Relaxed crystal structures

RbMnCl4 (P4/mmm), relaxed in r2SCAN+U:
{"group": "P4/mmm", "cell": {"a": 4.816, "c": 7.689}, "sites": [["Rb", "1d", 0.5, 0.5, 0.5], ["Mn", "1a", 0, 0, 0], ["Cl", "2f", 0, 0.5, 0], ["Cl", "2g", 0, 0, 0.3019]]}

MnBrCl2 (Immm), relaxed in r2SCAN+U:
{"group": "Immm", "cell": {"a": 5.649, "b": 3.305, "c": 11.126}, "sites": [["Mn", "2a", 0, 0, 0], ["Br", "2b", 0.5, 0, 0], ["Cl", "4j", 0, 0.5, 0.1511]]}

BaMnCl5 (Pmmm), relaxed in r2SCAN+U:
{"group": "Pmmm", "cell": {"a": 6.594, "b": 7.301, "c": 4.979}, "sites": [["Ba", "1d", 0.5, 0, 0.5], ["Mn", "1a", 0, 0, 0], ["Cl", "1c", 0, 0, 0.5], ["Cl", "4y", 0.2522, 0.2205, 0]]}

BaMnCl5 (P4/mmm), relaxed in r2SCAN+U:
{"group": "P4/mmm", "cell": {"a": 6.677, "c": 4.689}, "sites": [["Ba", "1d", 0.5, 0.5, 0.5], ["Mn", "1a", 0, 0, 0], ["Cl", "1b", 0, 0, 0.5], ["Cl", "4j", 0.2549, 0.2549, 0]]}

SrMnCl5 (Pmmm), relaxed in r2SCAN+U:
{"group": "Pmmm", "cell": {"a": 6.503, "b": 7.238, "c": 4.852}, "sites": [["Sr", "1d", 0.5, 0, 0.5], ["Mn", "1a", 0, 0, 0], ["Cl", "1c", 0, 0, 0.5], ["Cl", "4y", 0.2573, 0.221, 0]]}
